Relaxed surfaces of Mg2SbN3 (Cmc21)

Miller indices refer to the conventional cell with roughly a = 10.3 Å, b = 5.9 Å, c = 5.4 Å. A slab's termination, or an adsorbate's site, needn't be the most stable one. Unless it was free, the lattice is the bulk crystal's, which may come from another functional.

A (100) slab with O added as an adsorbate (8 Mg, 12 N, 1 O and 4 Sb atoms), relaxed in r2SCAN+rVV10 with the first 14 atoms held:
25
Lattice="5.3432 0 0 0 5.8845 0 0 0 22.9257" pbc="T T F"
N 0.614 1.926 5.995
N 3.286 3.958 5.995
Mg 2.613 2.071 6.058
Mg 5.285 3.814 6.058
N 3.342 0.902 7.636
Sb 0.042 1.038 7.624
Sb 2.714 4.847 7.624
N 0.671 4.982 7.636
N 0.586 1.903 9.295
N 3.258 3.982 9.295
Mg 2.671 1.994 9.404
Mg 5.342 3.89 9.404
Mg 5.342 0.948 11.022
Mg 2.671 4.936 11.022
N 3.272 1.045 11.116
N 0.58 4.837 11.129
Sb 2.693 1.967 12.729
N 0.661 2.016 12.799
N 3.31 3.893 12.802
Sb 0.02 3.986 12.81
N 3.372 1.048 14.391
N 0.559 4.806 14.451
Mg 2.567 5.025 14.509
Mg 0.229 0.914 14.601
O 2.234 0.977 15.364

A (100) slab with O added as an adsorbate (8 Mg, 12 N, 1 O and 4 Sb atoms), relaxed in r2SCAN+rVV10 with the first 14 atoms held:
25
Lattice="5.3432 0 0 0 5.8845 0 0 0 22.9257" pbc="T T F"
N 0.614 1.926 5.995
N 3.286 3.958 5.995
Mg 2.613 2.071 6.058
Mg 5.285 3.814 6.058
N 3.342 0.902 7.636
Sb 0.042 1.038 7.624
Sb 2.714 4.847 7.624
N 0.671 4.982 7.636
N 0.586 1.903 9.295
N 3.258 3.982 9.295
Mg 2.671 1.994 9.404
Mg 5.342 3.89 9.404
Mg 5.342 0.948 11.022
Mg 2.671 4.936 11.022
N 3.262 1.03 11.116
N 0.586 4.851 11.13
Sb 2.706 1.945 12.742
N 0.674 2.068 12.76
N 3.362 3.864 12.806
Sb 0.071 4.018 12.831
N 0.697 4.946 14.41
Mg 0.087 0.978 14.488
N 3.253 1.008 14.453
Mg 2.705 4.906 14.511
O 3.973 1.969 15.29

A (100) slab with O added as an adsorbate (8 Mg, 12 N, 1 O and 4 Sb atoms), relaxed in r2SCAN+rVV10 with the first 14 atoms held:
25
Lattice="5.3432 0 0 0 5.8845 0 0 0 22.9257" pbc="T T F"
N 0.614 1.926 5.995
N 3.286 3.958 5.995
Mg 2.613 2.071 6.058
Mg 5.285 3.814 6.058
N 3.342 0.902 7.636
Sb 0.042 1.038 7.624
Sb 2.714 4.847 7.624
N 0.671 4.982 7.636
N 0.586 1.903 9.295
N 3.258 3.982 9.295
Mg 2.671 1.994 9.404
Mg 5.342 3.89 9.404
Mg 5.342 0.948 11.022
Mg 2.671 4.936 11.022
N 0.595 4.861 11.044
N 3.261 1.052 11.157
Sb 0.014 3.947 12.647
N 0.698 2.071 12.831
N 3.348 3.863 12.847
Sb 2.743 1.895 12.857
N 0.821 5.239 13.864
N 3.355 1.108 14.518
Mg 2.684 5.097 14.522
Mg 0.007 1.014 14.552
O 0.804 5.171 15.367

A (100) slab (8 Mg, 12 N and 4 Sb atoms), relaxed in r2SCAN+rVV10 with the first 14 atoms held:
24
Lattice="5.3432 0 0 0 5.8845 0 0 0 22.9257" pbc="T T F"
N 0.614 1.926 5.995
N 3.286 3.958 5.995
Mg 2.613 2.071 6.058
Mg 5.285 3.814 6.058
N 3.342 0.902 7.636
Sb 0.042 1.038 7.624
Sb 2.714 4.847 7.624
N 0.671 4.982 7.636
N 0.586 1.903 9.295
N 3.258 3.982 9.295
Mg 2.671 1.994 9.404
Mg 5.342 3.89 9.404
Mg 5.342 0.948 11.022
Mg 2.671 4.936 11.022
N 3.26 1.04 11.132
N 0.588 4.844 11.132
Sb 2.719 1.903 12.806
N 0.677 2.038 12.793
N 3.349 3.844 12.793
Sb 0.048 3.978 12.805
Mg 5.291 0.865 14.369
N 3.293 1.016 14.437
N 0.622 4.862 14.438
Mg 2.621 5.012 14.371

A (100) slab with S added as an adsorbate (8 Mg, 12 N, 1 S and 4 Sb atoms), relaxed in r2SCAN+rVV10 with the first 14 atoms held:
25
Lattice="5.3432 0 0 0 5.8845 0 0 0 22.9257" pbc="T T F"
N 0.614 1.926 5.995
N 3.286 3.958 5.995
Mg 2.613 2.071 6.058
Mg 5.285 3.814 6.058
N 3.342 0.902 7.636
Sb 0.042 1.038 7.624
Sb 2.714 4.847 7.624
N 0.671 4.982 7.636
N 0.586 1.903 9.295
N 3.258 3.982 9.295
Mg 2.671 1.994 9.404
Mg 5.342 3.89 9.404
Mg 5.342 0.948 11.022
Mg 2.671 4.936 11.022
N 3.27 1.025 11.129
N 0.587 4.86 11.109
Sb 2.683 1.938 12.742
N 0.656 2.081 12.753
N 3.336 3.858 12.804
Sb 0.044 4.047 12.807
N 0.571 5.006 14.391
N 3.273 1.029 14.46
Mg 0.095 1.066 14.586
Mg 2.581 4.809 14.574
S 2.307 2.024 15.659

A (100) slab (8 Mg, 12 N and 4 Sb atoms), relaxed in HSE06+D4 with the first 14 atoms held:
24
Lattice="5.3432 0 0 0 5.8845 0 0 0 22.9257" pbc="T T F"
N 0.614 1.926 5.995
N 3.286 3.958 5.995
Mg 2.613 2.071 6.058
Mg 5.285 3.814 6.058
N 3.342 0.902 7.636
Sb 0.042 1.038 7.624
Sb 2.714 4.847 7.624
N 0.671 4.982 7.636
N 0.586 1.903 9.295
N 3.258 3.982 9.295
Mg 2.671 1.994 9.404
Mg 5.342 3.89 9.404
Mg 5.342 0.948 11.022
Mg 2.671 4.936 11.022
N 3.26 1.036 11.122
N 0.589 4.848 11.122
Sb 2.714 1.91 12.773
N 0.684 2.052 12.766
N 3.355 3.832 12.766
Sb 0.042 3.974 12.773
Mg 5.282 0.865 14.316
Mg 2.61 5.02 14.316
N 3.289 1.014 14.383
N 0.617 4.871 14.383

A (100) slab with O added as an adsorbate (8 Mg, 12 N, 1 O and 4 Sb atoms), relaxed in HSE06+D4 with the first 14 atoms held:
25
Lattice="5.3432 0 0 0 5.8845 0 0 0 22.9257" pbc="T T F"
N 0.614 1.926 5.995
N 3.286 3.958 5.995
Mg 2.613 2.071 6.058
Mg 5.285 3.814 6.058
N 3.342 0.902 7.636
Sb 0.042 1.038 7.624
Sb 2.714 4.847 7.624
N 0.671 4.982 7.636
N 0.586 1.903 9.295
N 3.258 3.982 9.295
Mg 2.671 1.994 9.404
Mg 5.342 3.89 9.404
Mg 5.342 0.948 11.022
Mg 2.671 4.936 11.022
N 3.275 1.042 11.108
N 0.584 4.841 11.117
Sb 2.694 1.971 12.7
N 0.675 2.031 12.769
N 3.326 3.876 12.775
Sb 0.022 3.98 12.776
N 3.364 1.043 14.336
N 0.567 4.811 14.397
Mg 0.227 0.905 14.549
Mg 2.564 5.03 14.454
O 2.248 0.98 15.304

A (100) slab with S added as an adsorbate (8 Mg, 12 N, 1 S and 4 Sb atoms), relaxed in HSE06+D4 with the first 14 atoms held:
25
Lattice="5.3432 0 0 0 5.8845 0 0 0 22.9257" pbc="T T F"
N 0.614 1.926 5.995
N 3.286 3.958 5.995
Mg 2.613 2.071 6.058
Mg 5.285 3.814 6.058
N 3.342 0.902 7.636
Sb 0.042 1.038 7.624
Sb 2.714 4.847 7.624
N 0.671 4.982 7.636
N 0.586 1.903 9.295
N 3.258 3.982 9.295
Mg 2.671 1.994 9.404
Mg 5.342 3.89 9.404
Mg 5.342 0.948 11.022
Mg 2.671 4.936 11.022
N 3.272 1.023 11.124
N 0.59 4.863 11.097
Sb 2.685 1.946 12.715
N 0.671 2.094 12.722
N 3.353 3.846 12.775
Sb 0.047 4.039 12.774
N 0.579 5.002 14.341
N 3.277 1.036 14.408
Mg 0.1 1.055 14.528
Mg 2.582 4.821 14.511
S 2.309 2.015 15.598
